Relaxed structures from a DFT study of atomic I adsorbed on Si-terminated C54-TiSi2(111) precovered with 8.8 Si per nm²

They can include metastable forms and reference structures, such as a clean host or a free molecule. Learned potentials proposed many of the starting structures, and made any amorphous part.

A slab (ISi60Ti24), relaxed in rev-vdW-DF2 with the first 30 atoms held:
85
Lattice="11.8869 0 0 -3.2621 11.4608 0 0 0 22.5" pbc="T T F"
Si 0.07 2.651 6
Si 6.014 2.651 6
Si 2.945 6.471 6
Si 8.889 6.471 6
Si -0.123 10.292 6
Si 5.82 10.292 6
Si 3.042 1.896 6.934
Si 8.986 1.896 6.934
Si -0.026 5.716 6.934
Si 5.917 5.716 6.934
Si 2.849 9.536 6.934
Si 8.792 9.536 6.934
Ti 5.072 0.384 7.256
Ti 11.016 0.384 7.256
Ti 2.004 4.204 7.256
Ti 7.947 4.204 7.256
Ti -1.065 8.024 7.256
Ti 4.879 8.024 7.256
Ti -0.968 3.448 8.19
Ti 4.975 3.448 8.19
Ti 1.907 7.269 8.19
Ti 7.85 7.269 8.19
Ti -1.162 11.089 8.19
Ti 4.782 11.089 8.19
Si 1.062 1.936 8.512
Si 7.005 1.936 8.512
Si 3.937 5.757 8.512
Si 9.88 5.757 8.512
Si 0.868 9.577 8.512
Si 6.812 9.577 8.512
Si 4.016 1.183 9.435
Si 9.964 1.185 9.424
Si 0.945 5.007 9.427
Si 6.888 5.01 9.426
Si -2.121 8.825 9.426
Si 3.823 8.821 9.426
Si 2.907 3.446 9.689
Si 8.857 3.439 9.702
Si -0.155 7.263 9.701
Si 5.79 7.263 9.705
Si 2.725 11.078 9.704
Si 8.662 11.082 9.7
Si -0.045 2.654 10.681
Si 5.92 2.653 10.706
Si 2.837 6.475 10.684
Si 8.78 6.477 10.68
Si -0.235 10.289 10.681
Si 5.711 10.29 10.685
Ti 2.013 1.149 10.985
Ti 7.973 1.148 10.978
Ti -1.046 4.981 10.991
Ti 4.906 4.975 11.011
Ti 1.833 8.804 10.989
Ti 7.773 8.798 10.988
Ti 10.879 0.389 11.937
Ti 1.847 4.217 11.925
Ti 7.815 4.216 11.928
Ti -1.209 8.021 11.927
Ti 4.74 8.024 11.937
Ti 4.929 0.384 11.959
Si 3.864 2.752 12.09
Si 9.864 2.743 12.18
Si 0.853 6.573 12.174
Si 6.805 6.574 12.173
Si -2.213 10.371 12.164
Si 3.734 10.385 12.188
Si 0.97 1.921 13.195
Si 7.025 1.956 13.2
Si 3.819 5.716 13.195
Si 9.776 5.721 13.199
Si 0.765 9.528 13.197
Si 6.712 9.524 13.201
Si 2.832 0.405 13.533
Si 8.816 0.397 13.573
Si -0.208 4.248 13.578
Si 5.756 4.265 13.582
Si 2.675 8.064 13.566
Si 8.626 8.072 13.571
Si 4.85 1.947 14.178
Si 10.755 1.963 14.347
Si 1.725 5.788 14.346
Si 7.678 5.789 14.344
Si -1.326 9.609 14.343
Si 4.621 9.598 14.36
I 4.873 1.714 16.66

A slab (ISi60Ti24), relaxed in rev-vdW-DF2 with the first 30 atoms held:
85
Lattice="11.8869 0 0 -3.2621 11.4608 0 0 0 22.5" pbc="T T F"
Si 0.07 2.651 6
Si 6.014 2.651 6
Si 2.945 6.471 6
Si 8.889 6.471 6
Si -0.123 10.292 6
Si 5.82 10.292 6
Si 3.042 1.896 6.934
Si 8.986 1.896 6.934
Si -0.026 5.716 6.934
Si 5.917 5.716 6.934
Si 2.849 9.536 6.934
Si 8.792 9.536 6.934
Ti 5.072 0.384 7.256
Ti 11.016 0.384 7.256
Ti 2.004 4.204 7.256
Ti 7.947 4.204 7.256
Ti -1.065 8.024 7.256
Ti 4.879 8.024 7.256
Ti -0.968 3.448 8.19
Ti 4.975 3.448 8.19
Ti 1.907 7.269 8.19
Ti 7.85 7.269 8.19
Ti -1.162 11.089 8.19
Ti 4.782 11.089 8.19
Si 1.062 1.936 8.512
Si 7.005 1.936 8.512
Si 3.937 5.757 8.512
Si 9.88 5.757 8.512
Si 0.868 9.577 8.512
Si 6.812 9.577 8.512
Si 4.025 1.19 9.422
Si 9.942 1.19 9.449
Si 0.943 5.006 9.419
Si 6.894 5 9.429
Si -2.124 8.826 9.421
Si 3.825 8.826 9.426
Si 2.903 3.441 9.68
Si 8.871 3.448 9.716
Si -0.161 7.261 9.693
Si 5.79 7.255 9.695
Si 2.717 11.088 9.703
Si 8.65 11.084 9.716
Si -0.041 2.659 10.683
Si 5.895 2.656 10.662
Si 2.832 6.472 10.666
Si 8.783 6.472 10.685
Si -0.233 10.287 10.681
Si 5.717 10.3 10.697
Ti 2.018 1.143 10.944
Ti -1.04 4.983 10.989
Ti 4.898 4.981 10.987
Ti 1.82 8.79 10.977
Ti 7.779 8.79 10.981
Ti 7.967 1.174 11.098
Ti 4.922 0.388 11.946
Ti 1.874 4.237 11.902
Ti 7.808 4.212 11.925
Ti -1.206 8.02 11.925
Ti 4.739 8.011 11.917
Ti 10.893 0.403 12.005
Si 3.882 2.744 12.122
Si 9.893 2.775 12.218
Si 0.845 6.565 12.158
Si 6.804 6.565 12.174
Si 3.707 10.338 12.161
Si -2.212 10.369 12.171
Si 1.068 1.965 13.122
Si 6.753 2.021 13.127
Si 3.82 5.725 13.175
Si 9.789 5.692 13.214
Si 6.722 9.445 13.214
Si 0.762 9.527 13.196
Si 8.736 0.229 13.472
Si 2.835 0.396 13.525
Si 2.663 8.05 13.545
Si -0.179 4.239 13.587
Si 5.744 4.295 13.591
Si 8.649 8.051 13.572
Si 4.64 2.025 14.298
Si 10.932 1.952 14.329
Si 1.733 5.776 14.323
Si 4.621 9.462 14.347
Si 7.687 5.782 14.351
Si -1.323 9.615 14.365
I 7.941 1.52 15.734
